Relaxed surfaces of Al2MgSiN4 (Pmn21)

Miller indices refer to the conventional cell with roughly a = 6.3 Å, b = 5.4 Å, c = 5.0 Å. A slab's termination, or an adsorbate's site, needn't be the most stable one. Unless it was free, the lattice is the bulk crystal's, which may come from another functional.

A (010) slab with O added as an adsorbate (8 Al, 4 Mg, 16 N, 1 O and 4 Si atoms), relaxed in r2SCAN+rVV10 with the first 20 atoms held:
33
Lattice="4.9755 0 0 0 6.3183 0 0 0 23.4507" pbc="T T F"
N 2.931 0 5.943
Mg 4.952 0 5.954
N 3.23 3.159 6.271
Si 4.853 3.159 6.5
Al 2.523 1.509 6.843
Al 2.523 4.809 6.843
N 0.626 1.726 6.932
N 0.626 4.592 6.932
N 3.092 1.406 8.705
N 3.092 4.912 8.705
Al 4.964 1.556 8.755
Al 4.964 4.762 8.755
N 0.736 0 9.424
Si 2.485 0 9.521
Mg 2.534 3.159 9.576
N 0.422 3.159 9.702
N 2.909 0 11.249
Mg 0.046 0 11.375
Si 4.973 3.159 11.43
N 3.223 3.159 11.527
N 0.636 4.561 12.208
Al 2.502 4.734 12.182
Al 2.509 1.6 12.33
N 0.61 1.765 12.302
N 3.153 4.95 13.876
Al 0 4.756 13.957
Al 4.954 1.645 14.107
N 3.099 1.476 14.208
N 0.794 0.022 14.539
Si 2.514 6.257 14.819
N 0.55 3.233 14.88
Mg 2.527 3.577 15.32
O 2.589 5.554 16.273

A (010) slab with O added as an adsorbate (8 Al, 4 Mg, 16 N, 1 O and 4 Si atoms), relaxed in r2SCAN+rVV10 with the first 20 atoms held:
33
Lattice="4.9755 0 0 0 6.3183 0 0 0 23.4507" pbc="T T F"
N 2.931 0 5.943
Mg 4.952 0 5.954
N 3.23 3.159 6.271
Si 4.853 3.159 6.5
Al 2.523 1.509 6.843
Al 2.523 4.809 6.843
N 0.626 1.726 6.932
N 0.626 4.592 6.932
N 3.092 1.406 8.705
N 3.092 4.912 8.705
Al 4.964 1.556 8.755
Al 4.964 4.762 8.755
N 0.736 0 9.424
Si 2.485 0 9.521
Mg 2.534 3.159 9.576
N 0.422 3.159 9.702
N 2.909 0 11.249
Mg 0.046 0 11.375
Si 4.973 3.159 11.43
N 3.223 3.159 11.527
Al 2.502 1.585 12.24
Al 2.502 4.733 12.244
N 0.621 1.761 12.251
N 0.62 4.557 12.254
N 3.119 1.424 14.019
Al 4.974 1.559 14.038
Al 4.974 4.757 14.041
N 3.117 4.891 14.029
N 0.776 0 14.599
Si 2.473 0.003 14.792
N 0.528 3.158 14.832
Mg 2.561 3.153 15.003
O 2.612 0.026 16.401

A (010) slab with O added as an adsorbate (8 Al, 4 Mg, 16 N, 1 O and 4 Si atoms), relaxed in r2SCAN+rVV10 with the first 20 atoms held:
33
Lattice="4.9755 0 0 0 6.3183 0 0 0 23.4507" pbc="T T F"
N 2.931 0 5.943
Mg 4.952 0 5.954
N 3.23 3.159 6.271
Si 4.853 3.159 6.5
Al 2.523 1.509 6.843
Al 2.523 4.809 6.843
N 0.626 1.726 6.932
N 0.626 4.592 6.932
N 3.092 1.406 8.705
N 3.092 4.912 8.705
Al 4.964 1.556 8.755
Al 4.964 4.762 8.755
N 0.736 0 9.424
Si 2.485 0 9.521
Mg 2.534 3.159 9.576
N 0.422 3.159 9.702
N 2.909 0 11.249
Mg 0.046 0 11.375
Si 4.973 3.159 11.43
N 3.223 3.159 11.527
Al 2.488 1.596 12.216
Al 2.487 4.722 12.215
N 0.608 1.75 12.256
N 0.608 4.569 12.256
N 3.115 1.439 14.015
N 3.116 4.877 14.014
Al 0.012 1.704 14.088
Al 0.012 4.612 14.087
N 0.721 6.317 14.624
Si 2.468 6.317 14.593
N 0.445 3.159 15.031
Mg 2.463 3.158 15.062
O 1.559 6.315 15.977

A (010) slab with S added as an adsorbate (8 Al, 4 Mg, 16 N, 1 S and 4 Si atoms), relaxed in r2SCAN+rVV10 with the first 20 atoms held:
33
Lattice="4.9755 0 0 0 6.3183 0 0 0 23.4507" pbc="T T F"
N 2.931 0 5.943
Mg 4.952 0 5.954
N 3.23 3.159 6.271
Si 4.853 3.159 6.5
Al 2.523 1.509 6.843
Al 2.523 4.809 6.843
N 0.626 1.726 6.932
N 0.626 4.592 6.932
N 3.092 1.406 8.705
N 3.092 4.912 8.705
Al 4.964 1.556 8.755
Al 4.964 4.762 8.755
N 0.736 0 9.424
Si 2.485 0 9.521
Mg 2.534 3.159 9.576
N 0.422 3.159 9.702
N 2.909 0 11.249
Mg 0.046 0 11.375
Si 4.973 3.159 11.43
N 3.223 3.159 11.527
Al 2.484 1.606 12.212
Al 2.484 4.712 12.212
N 0.608 1.758 12.255
N 0.608 4.56 12.255
N 3.116 1.441 14.019
N 3.116 4.876 14.017
Al 0.021 1.598 14.08
Al 0.021 4.72 14.08
Si 2.395 6.317 14.475
N 0.765 0 14.67
N 0.495 3.16 14.936
Mg 2.542 3.159 15.24
S 4.573 3.158 16.542

A (010) slab with S added as an adsorbate (8 Al, 4 Mg, 16 N, 1 S and 4 Si atoms), relaxed in r2SCAN+rVV10 with the first 20 atoms held:
33
Lattice="4.9755 0 0 0 6.3183 0 0 0 23.4507" pbc="T T F"
N 2.931 0 5.943
Mg 4.952 0 5.954
N 3.23 3.159 6.271
Si 4.853 3.159 6.5
Al 2.523 1.509 6.843
Al 2.523 4.809 6.843
N 0.626 1.726 6.932
N 0.626 4.592 6.932
N 3.092 1.406 8.705
N 3.092 4.912 8.705
Al 4.964 1.556 8.755
Al 4.964 4.762 8.755
N 0.736 0 9.424
Si 2.485 0 9.521
Mg 2.534 3.159 9.576
N 0.422 3.159 9.702
N 2.909 0 11.249
Mg 0.046 0 11.375
Si 4.973 3.159 11.43
N 3.223 3.159 11.527
Al 2.488 1.594 12.215
Al 2.488 4.724 12.215
N 0.609 1.746 12.255
N 0.609 4.572 12.255
N 3.112 1.438 14.007
N 3.111 4.88 14.007
Al 0.011 1.696 14.083
Al 0.011 4.622 14.083
Si 2.495 0 14.632
N 0.728 0 14.698
N 0.435 3.159 15.017
Mg 2.459 3.159 15.078
S 1.432 6.317 16.44

A (010) slab (8 Al, 4 Mg, 16 N and 4 Si atoms), relaxed in HSE06+D4 with the first 20 atoms held:
32
Lattice="4.9755 0 0 0 6.3183 0 0 0 23.4507" pbc="T T F"
N 2.931 0 5.943
Mg 4.952 0 5.954
N 3.23 3.159 6.271
Si 4.853 3.159 6.5
Al 2.523 1.509 6.843
Al 2.523 4.809 6.843
N 0.626 1.726 6.932
N 0.626 4.592 6.932
N 3.092 1.406 8.705
N 3.092 4.912 8.705
Al 4.964 1.556 8.755
Al 4.964 4.762 8.755
N 0.736 0 9.424
Si 2.485 0 9.521
Mg 2.534 3.159 9.576
N 0.422 3.159 9.702
N 2.909 0 11.249
Mg 0.046 0 11.375
Si 4.973 3.159 11.43
N 3.223 3.159 11.527
Al 2.475 1.604 12.18
N 0.605 1.752 12.227
N 0.605 4.566 12.227
Al 2.475 4.714 12.18
N 3.112 1.431 13.995
N 3.112 4.888 13.995
Al 0.034 1.649 14.079
Al 0.034 4.669 14.079
Si 2.36 0 14.407
N 0.742 0 14.639
Mg 2.451 3.159 14.94
N 0.442 3.159 14.968

A (010) slab with O added as an adsorbate (8 Al, 4 Mg, 16 N, 1 O and 4 Si atoms), relaxed in HSE06+D4 with the first 20 atoms held:
33
Lattice="4.9755 0 0 0 6.3183 0 0 0 23.4507" pbc="T T F"
N 2.931 0 5.943
Mg 4.952 0 5.954
N 3.23 3.159 6.271
Si 4.853 3.159 6.5
Al 2.523 1.509 6.843
Al 2.523 4.809 6.843
N 0.626 1.726 6.932
N 0.626 4.592 6.932
N 3.092 1.406 8.705
N 3.092 4.912 8.705
Al 4.964 1.556 8.755
Al 4.964 4.762 8.755
N 0.736 0 9.424
Si 2.485 0 9.521
Mg 2.534 3.159 9.576
N 0.422 3.159 9.702
N 2.909 0 11.249
Mg 0.046 0 11.375
Si 4.973 3.159 11.43
N 3.223 3.159 11.527
Al 2.48 1.608 12.191
N 0.609 1.756 12.237
N 0.609 4.562 12.236
Al 2.48 4.71 12.19
N 3.107 1.435 13.991
N 3.107 4.883 13.99
Al 0.015 1.606 14.06
Al 0.015 4.711 14.06
Si 2.373 0 14.416
N 0.751 0 14.643
N 0.467 3.159 14.936
Mg 2.601 3.159 15.189
O 4.396 3.162 16.008

A (010) slab with O added as an adsorbate (8 Al, 4 Mg, 16 N, 1 O and 4 Si atoms), relaxed in HSE06+D4 with the first 20 atoms held:
33
Lattice="4.9755 0 0 0 6.3183 0 0 0 23.4507" pbc="T T F"
N 2.931 0 5.943
Mg 4.952 0 5.954
N 3.23 3.159 6.271
Si 4.853 3.159 6.5
Al 2.523 1.509 6.843
Al 2.523 4.809 6.843
N 0.626 1.726 6.932
N 0.626 4.592 6.932
N 3.092 1.406 8.705
N 3.092 4.912 8.705
Al 4.964 1.556 8.755
Al 4.964 4.762 8.755
N 0.736 0 9.424
Si 2.485 0 9.521
Mg 2.534 3.159 9.576
N 0.422 3.159 9.702
N 2.909 0 11.249
Mg 0.046 0 11.375
Si 4.973 3.159 11.43
N 3.223 3.159 11.527
Al 2.486 1.597 12.198
N 0.61 1.748 12.237
N 0.61 4.57 12.236
Al 2.486 4.722 12.199
N 3.12 1.439 13.99
N 3.12 4.88 13.99
Al 0.016 1.703 14.06
Al 0.016 4.616 14.059
N 0.726 0.001 14.599
Si 2.47 0.001 14.555
N 0.451 3.16 14.988
Mg 2.456 3.161 15.003
O 1.542 0 15.921
